Relaxed structures: Pnma GeS(100) on R-3m RbHoO2(0001)

4 cells of GeS(100) on 6 of RbHoO2(0001), with [010] along [11-20]; the film is strained by +1.5% and −4.3% in the plane and +1.1% along its normal. The learned potential PET-MAD placed the film on the substrate, for up to three pairs of terminations. DFT then relaxed up to 6 Å on each side of the interface, with the rest of the substrate held and the rest of the film rigid, and the same atoms of each slab alone.

The interface (40 Ge, 18 Ho, 36 O, 18 Rb and 40 S atoms), relaxed in r2SCAN+rVV10:
152
Lattice="-1.7228 2.9839 0 -15.5048 -8.9517 0 0 0 60.48" pbc="T T F"
Rb -13.911 -6.045 7.029
Rb -8.743 -3.061 7.029
Rb -3.575 -0.077 7.029
O -12.127 -6.999 8.869
O -6.959 -4.015 8.869
O -1.79 -1.031 8.869
O -15.465 -6.936 8.977
O -10.297 -3.952 8.977
O -5.129 -0.968 8.977
Ho -12.055 -4.968 9.969
Ho -6.887 -1.984 9.969
Ho -1.718 1 9.969
Ho -13.798 -7.964 10.115
Ho -8.63 -4.98 10.115
Ho -3.462 -1.996 10.115
O -13.762 -5.952 11.243
O -10.375 -5.987 11.191
O -8.594 -2.968 11.243
O -5.207 -3.003 11.191
O -3.425 0.015 11.243
O -0.039 -0.019 11.191
Rb -15.505 -6.962 13.292
Rb -12.059 -6.962 13.292
Rb -10.337 -3.978 13.292
Rb -6.891 -3.978 13.292
Rb -5.168 -0.995 13.292
Rb -1.723 -0.995 13.292
O -13.782 -7.957 15.392
O -12.059 -4.973 15.392
O -8.614 -4.973 15.392
O -6.891 -1.989 15.392
O -3.446 -1.989 15.392
O -1.723 0.995 15.392
Ho -13.782 -5.968 16.529
Ho -10.337 -5.968 16.529
Ho -8.614 -2.984 16.529
Ho -5.168 -2.984 16.529
Ho -3.446 0 16.529
Ho 0 0 16.529
O -15.505 -6.962 17.667
O -12.059 -6.962 17.667
O -10.337 -3.978 17.667
O -6.891 -3.978 17.667
O -5.168 -0.995 17.667
O -1.723 -0.995 17.667
Rb -13.782 -7.957 19.767
Rb -12.059 -4.973 19.767
Rb -8.614 -4.973 19.767
Rb -6.891 -1.989 19.767
Rb -3.446 -1.989 19.767
Rb -1.723 0.995 19.767
O -13.81 -5.982 21.82
O -8.641 -2.998 21.823
O -3.47 -0.012 21.825
O -15.473 -8.931 21.88
O -10.299 -5.944 21.883
O -5.133 -2.962 21.873
Ho -12.049 -6.954 22.933
Ho -6.882 -3.971 22.931
Ho -1.714 -0.988 22.943
Ho -15.519 -6.969 23.076
Ho -10.346 -3.982 23.087
Ho -5.18 -1 23.072
O -12.111 -5.001 24.043
O -6.936 -2.013 24.04
O -13.719 -7.918 24.148
O -1.773 0.968 24.053
O -8.542 -4.929 24.156
O -3.386 -1.953 24.151
Rb -13.684 -5.908 25.998
Rb -8.459 -2.891 26.011
Rb -3.36 0.052 26.017
Ge -4.344 -2.492 29.166
Ge -0.404 -0.218 29.245
Ge -12.053 -6.944 29.34
Ge -8.239 -4.743 29.297
S -6.601 -1.806 29.452
S -2.674 0.461 29.503
S -14.317 -6.262 29.598
S -10.486 -4.051 29.583
S -3.816 -2.187 31.517
S -15.447 -8.902 31.614
S -7.659 -4.409 31.606
S -11.55 -6.654 31.675
Ge -7.102 -2.097 31.869
Ge -3.278 0.113 31.872
Ge -14.91 -6.602 31.971
Ge -11 -4.347 31.979
Ge -13.04 -7.514 34.619
Ge -9.164 -5.276 34.619
Ge -5.287 -3.038 34.619
Ge -1.411 -0.8 34.619
S -16.371 -7.446 34.912
S -12.495 -5.208 34.912
S -8.618 -2.97 34.912
S -4.742 -0.732 34.912
S -13.569 -7.82 36.998
S -9.693 -5.582 36.998
S -5.817 -3.345 36.998
S -1.941 -1.107 36.998
Ge -15.835 -7.141 37.292
Ge -11.959 -4.903 37.292
Ge -8.082 -2.665 37.292
Ge -4.206 -0.428 37.292
Ge -12.117 -6.949 39.931
Ge -8.24 -4.711 39.931
Ge -4.364 -2.473 39.931
Ge -0.488 -0.235 39.931
S -14.384 -6.269 40.226
S -10.508 -4.031 40.226
S -6.632 -1.793 40.226
S -2.756 0.445 40.226
S -15.46 -8.883 42.31
S -11.583 -6.646 42.31
S -7.707 -4.408 42.31
S -3.831 -2.17 42.31
Ge -14.916 -6.579 42.604
Ge -11.04 -4.341 42.604
Ge -7.163 -2.103 42.604
Ge -3.287 0.135 42.604
Ge -13.04 -7.514 45.25
Ge -9.164 -5.276 45.25
Ge -5.287 -3.038 45.25
Ge -1.411 -0.8 45.25
S -16.371 -7.446 45.543
S -12.495 -5.208 45.543
S -8.618 -2.97 45.543
S -4.742 -0.732 45.543
S -13.569 -7.82 47.629
S -9.693 -5.582 47.629
S -5.817 -3.345 47.629
S -1.941 -1.107 47.629
Ge -15.835 -7.141 47.923
Ge -11.959 -4.903 47.923
Ge -8.082 -2.665 47.923
Ge -4.206 -0.428 47.923
Ge -12.006 -6.92 50.671
Ge -8.13 -4.682 50.671
Ge -4.254 -2.444 50.671
Ge -0.378 -0.206 50.671
S -14.275 -6.239 50.978
S -10.399 -4.001 50.978
S -6.523 -1.764 50.978
S -2.647 0.474 50.978
S -15.343 -8.847 53.017
S -11.466 -6.609 53.017
S -7.59 -4.371 53.017
S -3.714 -2.133 53.017
Ge -14.795 -6.541 53.339
Ge -10.919 -4.303 53.339
Ge -7.043 -2.065 53.339
Ge -3.166 0.173 53.339

The strained slab of Pnma GeS(100) alone (40 Ge and 40 S atoms), relaxed in r2SCAN+rVV10:
80
Lattice="-1.7228 2.9839 0 -15.5048 -8.9517 0 0 0 38.4" pbc="T T F"
Ge -12.159 -7.005 7.166
Ge -8.284 -4.767 7.167
Ge -4.408 -2.529 7.167
Ge -0.532 -0.291 7.166
S -14.42 -6.32 7.463
S -10.544 -4.083 7.463
S -6.669 -1.845 7.463
S -2.792 0.393 7.463
S -15.509 -8.939 9.516
S -11.633 -6.701 9.517
S -7.757 -4.463 9.518
S -3.881 -2.225 9.518
Ge -14.966 -6.637 9.816
Ge -11.09 -4.398 9.816
Ge -7.214 -2.161 9.816
Ge -3.338 0.077 9.816
Ge -13.191 -7.612 12.553
Ge -9.315 -5.374 12.553
Ge -5.438 -3.136 12.553
Ge -1.562 -0.898 12.553
S -12.646 -5.306 12.847
S -8.769 -3.068 12.847
S -4.893 -0.83 12.847
S -1.017 1.408 12.847
S -13.72 -7.919 14.933
S -9.844 -5.681 14.933
S -5.968 -3.443 14.933
S -2.092 -1.205 14.933
Ge -15.986 -7.24 15.226
Ge -12.11 -5.002 15.226
Ge -8.233 -2.764 15.226
Ge -4.357 -0.526 15.226
Ge -12.268 -7.047 17.866
Ge -8.391 -4.809 17.866
Ge -4.515 -2.571 17.866
Ge -0.639 -0.334 17.866
S -14.535 -6.367 18.16
S -10.659 -4.129 18.16
S -6.783 -1.891 18.16
S -2.906 0.347 18.16
S -11.734 -6.744 20.245
S -7.858 -4.506 20.245
S -3.982 -2.268 20.245
S -0.106 -0.03 20.245
Ge -15.067 -6.677 20.539
Ge -11.19 -4.439 20.539
Ge -7.314 -2.201 20.539
Ge -3.438 0.037 20.539
Ge -13.191 -7.612 23.184
Ge -9.315 -5.374 23.184
Ge -5.438 -3.136 23.184
Ge -1.562 -0.898 23.184
S -12.646 -5.306 23.478
S -8.769 -3.068 23.478
S -4.893 -0.83 23.478
S -1.017 1.408 23.478
S -13.72 -7.919 25.564
S -9.844 -5.681 25.564
S -5.968 -3.443 25.564
S -2.092 -1.205 25.564
Ge -15.986 -7.24 25.857
Ge -12.11 -5.002 25.857
Ge -8.233 -2.764 25.857
Ge -4.357 -0.526 25.857
Ge -12.157 -7.018 28.605
Ge -8.281 -4.78 28.605
Ge -4.405 -2.542 28.605
Ge -0.529 -0.304 28.605
S -14.426 -6.338 28.913
S -10.55 -4.1 28.913
S -6.674 -1.862 28.913
S -2.798 0.376 28.913
S -15.493 -8.945 30.951
S -11.617 -6.707 30.951
S -7.741 -4.469 30.951
S -3.865 -2.231 30.951
Ge -14.946 -6.639 31.274
Ge -11.07 -4.401 31.274
Ge -7.193 -2.163 31.274
Ge -3.317 0.075 31.274
